Relaxed structures from a DFT study of Mo(NMe2)4 adsorbed on dried amorphous SiO2, with strained, exposed Si and 1.4 free OH per nm²

They can include metastable forms and reference structures, such as a clean host or a free molecule. Learned potentials proposed many of the starting structures, and made any amorphous part.

A slab (C8H32MoN4O58Si29), relaxed in r2SCAN+rVV10 with the first 34 atoms held:
132
Lattice="12.0481 0 0 -0.1842 12.0409 0 0 0 34" pbc="T T F"
H 6.495 8.504 5
H 1.397 2.37 5.221
H 5.891 4.253 5.189
H 11.44 11.547 5.236
O 0.269 11.591 5.618
O 0.771 2.226 5.933
O 8.161 3.645 6.092
H 10.633 4.226 6.212
Si 6.606 3.958 6.436
Si 6.571 8.685 6.449
Si 0.771 0.764 6.654
O 7.192 10.182 6.744
H 2.94 4.14 6.884
Si 9.444 3.98 7.027
O 5.941 2.668 7.147
O 7.549 7.546 7.092
O 5.076 8.57 7.086
O 2.237 0.405 7.21
O 6.488 5.182 7.481
O 9.145 0.083 7.704
O 11.695 0.874 7.784
O 9.067 5.368 7.81
O 3.884 10.753 7.875
O 9.703 2.679 7.951
Si 7.654 6.183 7.968
Si 7.948 10.878 8
Si 3.326 0.06 8.346
Si 10.2 1.178 8.301
Si 4.285 9.267 8.312
O 8.806 9.659 8.647
O 2.967 8.441 8.835
O 6.863 11.426 9.101
O 5.329 9.28 9.562
O 2.308 11.819 9.685
Si 3.036 4.298 8.349
O 3.113 5.888 8.534
Si 5.366 2.486 8.63
O 4.482 1.141 8.66
O 4.385 3.697 9.018
O 1.795 3.64 9.17
O 7.33 6.42 9.54
O 6.684 2.563 9.55
Si 2.867 7.042 9.607
O 10.377 1.08 9.882
Si 9.184 9.442 10.214
O 1.404 6.791 10.266
O 10.693 9.926 10.445
O 11.768 3.232 10.672
Si 1.33 3.33 10.696
O 4.082 7.135 10.689
Si 7.153 11.544 10.749
Si 7.675 2.483 10.8
O 9.134 3.198 10.765
O 8.998 7.933 10.768
O 8.073 0.924 10.998
Si 10.493 2.287 10.957
Si 7.672 7.025 10.996
Si 5.005 8.459 10.966
Si 1.947 0.306 11.1
O 8.149 10.332 11.076
O 1.998 1.938 11.214
O 0.248 11.862 11.232
O 6.423 7.929 11.538
O 1.729 4.602 11.662
Si 1.159 6.135 11.731
Si 11.372 10.645 11.727
O 4.196 9.405 11.993
O 6.082 11.567 11.981
O 6.858 3.012 12.074
O 7.942 5.886 12.117
O 2.617 11.618 12.247
O 11.669 6.097 12.275
O 10.665 1.593 12.384
O 0.279 9.491 12.369
O 1.889 7.22 12.72
O 10.239 11.198 12.72
Si 3.454 10.457 12.993
Si 9.699 0.585 13.311
Si 1.137 8.54 13.345
Si 7.364 2.666 13.577
O 8.807 2.017 13.742
Si 8.155 5.669 13.717
O 8.047 11.739 13.716
Si 6.151 11.884 13.658
O 4.547 11.277 13.844
Si 11.311 6.345 13.86
O 2.366 9.518 13.87
O 6.288 1.485 14.055
O 9.71 6.082 14.056
O 7.592 4.192 14.202
O -0.054 7.806 14.273
H 7.387 9.342 14.315
H 6.357 6.603 14.597
O 7.306 6.746 14.598
H 5.647 9.172 14.589
H 0.261 12.036 14.593
H 11.674 2.214 14.823
H 11.766 4.376 14.774
O 0.038 5.28 14.82
H 11.222 10.648 14.752
N 10.465 0.495 14.976
C 6.582 9.538 15.023
C 11.443 11.635 15.135
H 9.911 9.244 15.334
N 6.475 10.993 15.3
C 10.9 1.819 15.492
H 10.07 2.517 15.531
Mo 8.408 11.707 15.814
H 6.78 8.988 15.942
H 4.574 10.634 16.157
H 11.703 11.563 16.195
H 5.394 0.223 16.41
H 9.022 8.165 16.407
C 9.638 9.072 16.373
C 5.477 11.211 16.362
H 11.338 1.697 16.483
H 6.817 1.884 16.55
N 8.905 10.213 16.91
H 10.552 8.885 16.95
H 8.053 2.958 17.232
N 8.511 0.896 17.292
C 7.552 1.988 17.347
H 5.888 10.894 17.325
H 7.625 9.058 18.148
C 8.345 9.885 18.218
H 10.26 0.26 18.276
H 7.031 1.998 18.314
H 9.998 2.021 18.306
C 9.505 1.042 18.351
H 7.847 10.75 18.649
H 9.144 9.559 18.895
H 9.021 0.97 19.333

A slab (C8H32MoN4O58Si29), relaxed in r2SCAN+rVV10 with the first 34 atoms held:
132
Lattice="12.0481 0 0 -0.1842 12.0409 0 0 0 34" pbc="T T F"
H 6.495 8.504 5
H 1.397 2.37 5.221
H 5.891 4.253 5.189
H 11.44 11.547 5.236
O 0.269 11.591 5.618
O 0.771 2.226 5.933
O 8.161 3.645 6.092
H 10.633 4.226 6.212
Si 6.606 3.958 6.436
Si 6.571 8.685 6.449
Si 0.771 0.764 6.654
O 7.192 10.182 6.744
H 2.94 4.14 6.884
Si 9.444 3.98 7.027
O 5.941 2.668 7.147
O 7.549 7.546 7.092
O 5.076 8.57 7.086
O 2.237 0.405 7.21
O 6.488 5.182 7.481
O 9.145 0.083 7.704
O 11.695 0.874 7.784
O 9.067 5.368 7.81
O 3.884 10.753 7.875
O 9.703 2.679 7.951
Si 7.654 6.183 7.968
Si 7.948 10.878 8
Si 3.326 0.06 8.346
Si 10.2 1.178 8.301
Si 4.285 9.267 8.312
O 8.806 9.659 8.647
O 2.967 8.441 8.835
O 6.863 11.426 9.101
O 5.329 9.28 9.562
O 2.308 11.819 9.685
Si 2.967 4.278 8.365
O 3.059 5.873 8.537
Si 5.347 2.503 8.631
O 4.49 1.137 8.655
O 4.327 3.683 9.012
O 1.73 3.631 9.223
O 7.371 6.434 9.541
O 6.637 2.657 9.588
Si 2.868 7.04 9.606
O 10.41 1.039 9.89
Si 9.18 9.524 10.237
O 1.414 6.815 10.289
O 10.676 10.055 10.501
O 9.205 3.203 10.638
O 4.107 7.121 10.665
Si 7.124 11.613 10.683
Si 7.724 2.552 10.759
Si 1.351 3.289 10.781
O 9.03 8.005 10.771
O 8.051 0.977 10.939
O 11.812 3.048 10.934
Si 10.444 2.189 11.037
Si 7.743 7.045 10.986
Si 5.046 8.429 10.953
O 8.086 10.386 11.075
Si 2.043 0.296 11.158
O 2.134 1.932 11.245
O 0.325 11.914 11.442
O 6.458 7.898 11.539
O 1.737 4.616 11.687
O 5.843 11.769 11.667
Si 1.182 6.158 11.753
Si 11.356 10.702 11.833
O 4.292 9.363 12.026
O 7.102 3.137 12.104
O 8.068 5.923 12.101
O 11.7 6.151 12.306
O 2.828 11.636 12.261
O 0.29 9.527 12.415
O 10.238 1.54 12.492
O 1.932 7.249 12.733
O 10.168 11.172 12.81
Si 3.606 10.434 13.029
Si 6.278 0.046 13.278
Si 1.192 8.583 13.363
Si 9.437 0.433 13.497
O 7.688 11.71 13.525
Si 7.373 2.76 13.655
Si 8.218 5.762 13.718
O 6.136 1.611 13.796
Si 11.369 6.385 13.899
H 6.708 7.373 13.935
O 2.454 9.551 13.867
O 4.845 11.155 13.887
O 9.784 6.096 14.112
O 8.646 1.931 14.216
O 7.654 4.294 14.228
O 0.03 7.844 14.315
O 7.339 6.896 14.481
H 0.137 0.17 14.704
O 0.066 5.263 14.819
H 10.747 10.247 14.889
H 11.465 1.772 14.953
H 0.963 5.476 15.084
N 10.107 0.154 15.164
C 11.458 0.741 15.298
H 10.239 3.442 15.364
H 9.052 10.272 15.375
C 10.017 10.76 15.516
H 4.853 1.312 16.01
H 5.559 3.605 16.057
H 11.772 0.712 16.345
C 10.253 3.677 16.424
H 5.947 0.021 16.483
Mo 8.532 1.229 16.46
H 9.892 4.705 16.552
H 10.317 10.666 16.559
C 5.624 1.034 16.737
N 6.736 1.965 16.715
H 11.289 3.651 16.781
H 7.099 4.032 16.814
C 6.269 3.332 16.852
N 9.423 2.742 17.166
H 7.177 10.699 17.221
H 5.167 0.999 17.736
H 5.739 3.453 17.808
N 8.666 12.022 17.911
H 8.537 9.909 18.024
C 7.894 10.799 18.039
C 9.235 3.205 18.538
H 8.753 4.191 18.548
H 10.419 11.164 18.739
H 10.543 0.895 18.754
C 9.76 12.035 18.867
H 10.201 3.314 19.048
H 7.33 10.787 18.981
H 8.614 2.502 19.091
H 9.377 11.994 19.897

A slab (C8H32MoN4O58Si29), relaxed in r2SCAN+rVV10 with the first 34 atoms held:
132
Lattice="12.0481 0 0 -0.1842 12.0409 0 0 0 34" pbc="T T F"
H 6.495 8.504 5
H 1.397 2.37 5.221
H 5.891 4.253 5.189
H 11.44 11.547 5.236
O 0.269 11.591 5.618
O 0.771 2.226 5.933
O 8.161 3.645 6.092
H 10.633 4.226 6.212
Si 6.606 3.958 6.436
Si 6.571 8.685 6.449
Si 0.771 0.764 6.654
O 7.192 10.182 6.744
H 2.94 4.14 6.884
Si 9.444 3.98 7.027
O 5.941 2.668 7.147
O 7.549 7.546 7.092
O 5.076 8.57 7.086
O 2.237 0.405 7.21
O 6.488 5.182 7.481
O 9.145 0.083 7.704
O 11.695 0.874 7.784
O 9.067 5.368 7.81
O 3.884 10.753 7.875
O 9.703 2.679 7.951
Si 7.654 6.183 7.968
Si 7.948 10.878 8
Si 3.326 0.06 8.346
Si 10.2 1.178 8.301
Si 4.285 9.267 8.312
O 8.806 9.659 8.647
O 2.967 8.441 8.835
O 6.863 11.426 9.101
O 5.329 9.28 9.562
O 2.308 11.819 9.685
Si 3.007 4.281 8.366
O 3.073 5.875 8.547
Si 5.363 2.491 8.629
O 4.485 1.14 8.658
O 4.372 3.695 9.018
O 1.783 3.614 9.22
O 6.695 2.584 9.531
O 7.349 6.441 9.53
Si 2.864 7.041 9.616
O 10.398 1.043 9.882
Si 9.177 9.516 10.238
O 1.416 6.798 10.309
O 10.664 10.051 10.532
O 9.193 3.19 10.722
O 4.106 7.127 10.673
Si 7.126 11.605 10.695
Si 7.71 2.533 10.765
O 11.816 3.097 10.836
Si 1.367 3.287 10.765
O 9.028 7.992 10.762
O 8.066 0.963 10.994
Si 10.482 2.2 11.017
Si 7.737 7.038 10.971
Si 5.047 8.432 10.957
O 8.082 10.372 11.077
Si 2.044 0.274 11.168
O 2.104 1.913 11.259
O 6.463 7.898 11.543
O 0.338 11.861 11.46
O 1.74 4.599 11.695
O 5.876 11.746 11.72
Si 1.179 6.139 11.778
Si 11.341 10.683 11.873
O 6.933 3.148 12.02
O 4.299 9.359 12.04
O 8.06 5.885 12.05
O 11.695 6.107 12.342
O 2.844 11.628 12.272
O 10.468 1.478 12.438
O 0.252 9.498 12.469
O 1.918 7.244 12.745
O 10.146 11.142 12.866
Si 3.614 10.423 13.049
Si 6.323 0.014 13.34
Si 9.48 0.501 13.429
Si 1.178 8.557 13.397
Si 7.323 2.75 13.544
O 7.737 11.686 13.603
Si 8.147 5.727 13.669
O 6.141 1.589 13.837
O 8.668 1.964 13.844
H 6.676 7.374 13.757
Si 11.312 6.372 13.921
O 2.444 9.543 13.877
O 4.861 11.126 13.919
O 9.694 6.149 14.089
O 7.632 4.248 14.191
O 0.005 7.806 14.343
O 7.126 6.779 14.365
H 11.432 2.245 14.595
H 0.073 11.963 14.595
H 11.662 4.403 14.879
O -0.013 5.287 14.898
H 8.546 8.867 14.86
H 11.025 10.623 14.989
N 10.324 0.513 15.099
C 11.303 11.639 15.248
H 7.138 9.847 15.301
C 10.828 1.873 15.432
H 10.005 2.566 15.59
C 7.969 9.268 15.7
H 11.453 1.812 16.323
H 6.22 2.475 16.267
H 7.579 8.417 16.267
H 11.654 11.674 16.284
H 10.481 8.808 16.368
H 5.058 0.209 16.489
N 8.813 10.097 16.546
Mo 8.706 11.983 16.64
H 7.936 2.553 16.664
N 7.099 0.62 16.752
C 6.992 2.058 16.925
H 5.85 10.882 17.039
C 9.882 9.299 17.144
C 5.707 11.958 17.139
H 9.453 8.512 17.775
H 10.534 9.924 17.752
H 6.74 2.326 17.96
H 10.251 2.212 18.095
H 5.61 0.144 18.177
N 9.565 0.251 18.431
C 10.083 1.519 18.919
H 8.582 10.504 19.208
H 11.039 1.378 19.441
H 9.391 1.993 19.629
C 8.992 11.45 19.559
H 9.857 11.238 20.201
H 8.235 11.943 20.185

A slab (C8H32MoN4O58Si29), relaxed in r2SCAN+rVV10 with the first 34 atoms held:
132
Lattice="12.0481 0 0 -0.1842 12.0409 0 0 0 34" pbc="T T F"
H 6.495 8.504 5
H 1.397 2.37 5.221
H 5.891 4.253 5.189
H 11.44 11.547 5.236
O 0.269 11.591 5.618
O 0.771 2.226 5.933
O 8.161 3.645 6.092
H 10.633 4.226 6.212
Si 6.606 3.958 6.436
Si 6.571 8.685 6.449
Si 0.771 0.764 6.654
O 7.192 10.182 6.744
H 2.94 4.14 6.884
Si 9.444 3.98 7.027
O 5.941 2.668 7.147
O 7.549 7.546 7.092
O 5.076 8.57 7.086
O 2.237 0.405 7.21
O 6.488 5.182 7.481
O 9.145 0.083 7.704
O 11.695 0.874 7.784
O 9.067 5.368 7.81
O 3.884 10.753 7.875
O 9.703 2.679 7.951
Si 7.654 6.183 7.968
Si 7.948 10.878 8
Si 3.326 0.06 8.346
Si 10.2 1.178 8.301
Si 4.285 9.267 8.312
O 8.806 9.659 8.647
O 2.967 8.441 8.835
O 6.863 11.426 9.101
O 5.329 9.28 9.562
O 2.308 11.819 9.685
Si 2.972 4.28 8.364
O 3.073 5.874 8.529
Si 5.347 2.501 8.63
O 4.49 1.136 8.655
O 4.328 3.681 9.015
O 1.732 3.637 9.223
O 7.379 6.427 9.545
O 6.641 2.651 9.584
Si 2.87 7.038 9.601
O 10.412 1.041 9.891
Si 9.179 9.521 10.238
O 1.416 6.797 10.276
O 10.675 10.052 10.503
O 9.205 3.204 10.639
O 4.104 7.121 10.665
Si 7.125 11.612 10.683
Si 7.726 2.549 10.755
Si 1.355 3.293 10.779
O 9.029 8.003 10.775
O 8.056 0.976 10.942
O 11.815 3.052 10.939
Si 10.447 2.192 11.037
Si 7.738 7.047 10.992
Si 5.043 8.43 10.953
O 8.086 10.387 11.075
Si 2.041 0.296 11.157
O 2.134 1.933 11.243
O 0.321 11.919 11.438
O 6.455 7.902 11.528
O 1.74 4.613 11.693
Si 1.189 6.16 11.75
O 5.841 11.773 11.663
Si 11.354 10.706 11.832
O 4.285 9.367 12.022
O 7.099 3.136 12.097
O 8.055 5.928 12.116
O 11.702 6.147 12.291
O 2.822 11.638 12.264
O 0.286 9.54 12.431
O 10.242 1.555 12.499
O 1.93 7.271 12.707
O 10.162 11.184 12.801
Si 3.601 10.433 13.028
Si 6.272 0.047 13.274
Si 1.19 8.584 13.367
Si 9.431 0.436 13.49
O 7.684 11.716 13.522
Si 7.365 2.76 13.647
Si 8.23 5.763 13.727
O 6.13 1.613 13.794
Si 11.388 6.385 13.888
O 2.452 9.554 13.871
O 4.841 11.158 13.884
O 9.797 6.089 14.105
O 8.641 1.936 14.217
O 7.639 4.295 14.223
H 6.504 7.057 14.288
O 0.024 7.84 14.309
O 7.418 6.911 14.542
H 0.127 0.172 14.704
H -0.034 4.402 14.685
O 0.19 5.329 14.791
H 10.74 10.243 14.869
H 11.446 1.766 14.971
N 10.096 0.147 15.16
C 11.445 0.731 15.305
H 10.156 3.446 15.349
H 9.044 10.26 15.347
C 10.007 10.748 15.498
H 4.853 1.244 16.004
H 5.529 3.539 16.029
H 11.758 0.692 16.352
C 10.198 3.692 16.409
Mo 8.52 1.21 16.459
H 9.813 4.71 16.536
H 10.304 10.645 16.542
H 5.773 12.01 16.5
C 5.619 0.98 16.741
N 6.72 1.925 16.721
C 6.234 3.287 16.834
H 11.239 3.695 16.758
H 7.056 3.998 16.796
N 9.403 2.734 17.16
H 7.196 10.662 17.191
H 5.153 0.949 17.736
H 5.693 3.414 17.782
N 8.663 11.999 17.903
H 8.551 9.884 18.011
C 7.899 10.768 18.019
C 9.223 3.195 18.535
H 8.724 4.171 18.55
H 10.422 11.149 18.727
H 10.528 0.88 18.76
C 9.754 12.013 18.862
H 10.193 3.32 19.034
H 7.323 10.75 18.953
H 8.621 2.48 19.092
H 9.368 11.959 19.89

A slab (C8H32MoN4O58Si29), relaxed in r2SCAN+rVV10 with the first 34 atoms held:
132
Lattice="12.0481 0 0 -0.1842 12.0409 0 0 0 34" pbc="T T F"
H 6.495 8.504 5
H 1.397 2.37 5.221
H 5.891 4.253 5.189
H 11.44 11.547 5.236
O 0.269 11.591 5.618
O 0.771 2.226 5.933
O 8.161 3.645 6.092
H 10.633 4.226 6.212
Si 6.606 3.958 6.436
Si 6.571 8.685 6.449
Si 0.771 0.764 6.654
O 7.192 10.182 6.744
H 2.94 4.14 6.884
Si 9.444 3.98 7.027
O 5.941 2.668 7.147
O 7.549 7.546 7.092
O 5.076 8.57 7.086
O 2.237 0.405 7.21
O 6.488 5.182 7.481
O 9.145 0.083 7.704
O 11.695 0.874 7.784
O 9.067 5.368 7.81
O 3.884 10.753 7.875
O 9.703 2.679 7.951
Si 7.654 6.183 7.968
Si 7.948 10.878 8
Si 3.326 0.06 8.346
Si 10.2 1.178 8.301
Si 4.285 9.267 8.312
O 8.806 9.659 8.647
O 2.967 8.441 8.835
O 6.863 11.426 9.101
O 5.329 9.28 9.562
O 2.308 11.819 9.685
Si 3.068 4.312 8.331
O 3.127 5.903 8.505
Si 5.364 2.489 8.634
O 4.466 1.155 8.654
O 4.415 3.728 9.008
O 1.843 3.629 9.136
O 7.34 6.398 9.544
O 6.631 2.547 9.623
Si 2.862 7.038 9.591
O 10.428 1.143 9.889
O 1.386 6.786 10.22
Si 9.068 9.461 10.262
O 11.767 3.368 10.492
Si 1.329 3.359 10.646
O 10.514 10.066 10.598
O 9.091 3.244 10.658
O 4.063 7.127 10.684
Si 7.084 11.568 10.722
Si 7.702 2.411 10.798
O 8.964 7.936 10.79
O 8.147 0.864 10.927
Si 10.504 2.442 10.852
Si 7.671 6.972 11.019
Si 5.004 8.437 10.967
Si 1.93 0.314 11.091
O 7.957 10.278 11.114
O 1.94 1.948 11.194
O 0.223 11.888 11.243
O 6.399 7.855 11.549
O 1.734 4.614 11.627
Si 1.136 6.137 11.686
Si 11.335 10.717 11.816
O 5.841 11.774 11.757
O 4.194 9.396 11.992
O 7.984 5.817 12.12
O 7.023 2.782 12.196
O 11.655 6.091 12.236
O 2.593 11.597 12.23
O 10.718 1.989 12.372
O 0.21 9.509 12.379
O 1.85 7.233 12.675
O 10.374 11.425 12.928
Si 3.383 10.403 12.984
Si 1.077 8.53 13.327
Si 5.907 11.799 13.431
Si 10.366 0.899 13.519
Si 7.561 2.379 13.674
Si 8.25 5.47 13.702
Si 11.331 6.308 13.837
O 8.824 1.333 13.927
O 2.305 9.492 13.854
O 4.445 11.215 13.897
O 9.755 6.024 14.044
O 7.114 10.986 14.017
O 6.341 1.333 14.126
O 8.057 3.884 14.147
O -0.075 7.788 14.258
H 0.481 11.589 14.394
H 1.395 1.159 14.549
H 7.016 7.172 14.451
O 7.173 6.242 14.633
O 0.057 5.207 14.749
C 0.622 0.487 14.948
N 11.344 1.073 14.88
H 8.124 9.358 15.03
H 0.923 5.456 15.077
H 9.861 9.218 15.347
H 11.985 2.985 15.519
H 10.245 2.717 15.605
C 11.216 2.241 15.738
Mo 7.69 0.079 15.799
C 8.893 9.489 15.788
H 6.154 9.446 15.915
H 0.88 0.265 15.989
H 4.469 9.913 16.202
N 8.915 10.877 16.235
H 7.893 3.159 16.399
H 11.013 10.875 16.439
H 4.149 0.195 16.63
H 8.712 8.81 16.632
C 5.498 10.018 16.567
N 5.897 11.408 16.583
H 11.305 1.948 16.791
C 10.116 11.116 17.018
C 5.08 0.208 17.214
H 10.355 0.11 17.339
H 5.427 1.239 17.28
N 8.027 1.277 17.331
C 8 2.725 17.392
H 5.542 9.593 17.579
H 8.921 3.127 17.841
H 10.115 10.465 17.904
H 7.166 3.083 18.015
H 4.663 11.888 18.225
C 8.135 0.758 18.689
H 7.963 11.71 18.682
H 9.046 1.118 19.189
H 7.285 1.093 19.302

A slab (C8H32MoN4O58Si29), relaxed in r2SCAN+rVV10 with the first 34 atoms held:
132
Lattice="12.0481 0 0 -0.1842 12.0409 0 0 0 34" pbc="T T F"
H 6.495 8.504 5
H 1.397 2.37 5.221
H 5.891 4.253 5.189
H 11.44 11.547 5.236
O 0.269 11.591 5.618
O 0.771 2.226 5.933
O 8.161 3.645 6.092
H 10.633 4.226 6.212
Si 6.606 3.958 6.436
Si 6.571 8.685 6.449
Si 0.771 0.764 6.654
O 7.192 10.182 6.744
H 2.94 4.14 6.884
Si 9.444 3.98 7.027
O 5.941 2.668 7.147
O 7.549 7.546 7.092
O 5.076 8.57 7.086
O 2.237 0.405 7.21
O 6.488 5.182 7.481
O 9.145 0.083 7.704
O 11.695 0.874 7.784
O 9.067 5.368 7.81
O 3.884 10.753 7.875
O 9.703 2.679 7.951
Si 7.654 6.183 7.968
Si 7.948 10.878 8
Si 3.326 0.06 8.346
Si 10.2 1.178 8.301
Si 4.285 9.267 8.312
O 8.806 9.659 8.647
O 2.967 8.441 8.835
O 6.863 11.426 9.101
O 5.329 9.28 9.562
O 2.308 11.819 9.685
Si 3.037 4.298 8.348
O 3.115 5.889 8.534
Si 5.366 2.486 8.63
O 4.482 1.141 8.661
O 4.385 3.698 9.018
O 1.795 3.639 9.166
O 7.327 6.419 9.539
O 6.683 2.566 9.551
Si 2.866 7.042 9.607
O 10.374 1.082 9.882
Si 9.182 9.44 10.214
O 1.403 6.79 10.264
O 10.689 9.923 10.45
O 11.765 3.241 10.658
Si 1.327 3.331 10.69
O 4.08 7.137 10.691
Si 7.673 2.482 10.802
O 9.131 3.199 10.768
O 8.995 7.931 10.769
Si 7.154 11.542 10.752
O 8.069 0.923 10.996
Si 10.494 2.293 10.953
Si 7.668 7.023 10.996
Si 5.003 8.461 10.967
Si 1.938 0.307 11.095
O 8.15 10.331 11.079
O 1.99 1.938 11.21
O 0.24 11.859 11.218
O 6.42 7.93 11.539
O 1.73 4.601 11.658
Si 1.158 6.133 11.729
Si 11.374 10.642 11.729
O 4.194 9.411 11.993
O 6.088 11.56 11.99
O 6.854 3.004 12.077
O 7.937 5.882 12.116
O 2.599 11.615 12.245
O 11.669 6.092 12.273
O 10.684 1.6 12.377
O 0.283 9.488 12.364
O 1.89 7.216 12.718
O 10.254 11.202 12.733
Si 3.441 10.458 12.99
Si 9.73 0.599 13.322
Si 1.136 8.535 13.343
Si 7.371 2.661 13.578
O 8.819 2.021 13.73
Si 8.154 5.663 13.714
O 8.07 11.742 13.725
Si 6.128 11.88 13.663
O 4.524 11.294 13.838
Si 11.311 6.339 13.857
O 2.364 9.513 13.87
O 6.299 1.478 14.065
O 9.709 6.077 14.051
O 7.593 4.187 14.201
O -0.055 7.801 14.268
H 7.349 9.335 14.272
H 0.487 0.028 14.558
H 6.356 6.588 14.607
O 7.304 6.739 14.597
H 5.613 9.16 14.567
H 11.678 2.277 14.773
H 11.755 4.376 14.794
O 0.037 5.278 14.821
H 11.274 10.684 14.782
N 10.512 0.534 14.978
C 6.553 9.523 14.994
C 11.498 11.684 15.131
H 9.862 9.254 15.154
N 6.452 10.973 15.295
C 10.937 1.866 15.47
H 10.091 2.544 15.537
Mo 8.421 11.67 15.76
H 6.762 8.96 15.902
H 4.545 10.576 16.136
H 9.007 8.126 16.204
C 9.628 9.03 16.195
H 11.784 11.64 16.186
C 5.438 11.166 16.348
H 5.333 0.172 16.403
H 11.411 1.764 16.446
H 6.686 1.772 16.543
H 10.568 8.811 16.716
N 8.932 10.146 16.822
N 8.471 0.899 17.219
C 7.418 1.891 17.339
H 7.831 2.907 17.27
H 5.85 10.855 17.312
H 7.644 8.978 18.037
H 10.312 0.398 18.099
C 8.392 9.779 18.12
C 9.503 1.118 18.22
H 9.917 2.133 18.169
H 6.905 1.809 18.308
H 7.931 10.643 18.598
H 9.196 9.405 18.766
H 9.079 0.992 19.226

The free adsorbate (C8H24MoN4), relaxed in r2SCAN+rVV10:
37
C8H24MoN4
Mo 0.001 0.001 0
C 0.025 -2.117 2.114
N 0.558 -1.654 0.844
C 1.232 -2.726 0.131
H 0.833 -2.459 2.777
H -0.67 -2.96 1.988
H -0.505 -1.306 2.617
H 1.593 -2.365 -0.834
H 0.569 -3.586 -0.046
H 2.096 -3.095 0.702
C -2.97 -0.274 -0.263
N -1.679 -0.281 -0.929
C -1.765 -0.891 -2.246
H -2.875 0.156 0.736
H -3.391 -1.286 -0.167
H -3.698 0.328 -0.825
H -0.78 -0.916 -2.713
H -2.154 -1.919 -2.2
H -2.439 -0.318 -2.899
C 2.778 0.442 -1.034
N 1.35 0.57 -1.273
C 1.076 1.492 -2.362
H 3.248 1.412 -0.815
H 2.959 -0.227 -0.192
H 3.287 0.026 -1.916
H 1.502 2.489 -2.176
H -0.001 1.598 -2.502
H 1.508 1.126 -3.304
C -1.04 2.557 1.165
N -0.228 1.368 1.358
C 0.665 1.516 2.495
H -1.677 2.438 0.287
H -0.426 3.459 1.028
H -1.688 2.735 2.035
H 1.288 0.626 2.601
H 0.096 1.647 3.426
H 1.324 2.391 2.391
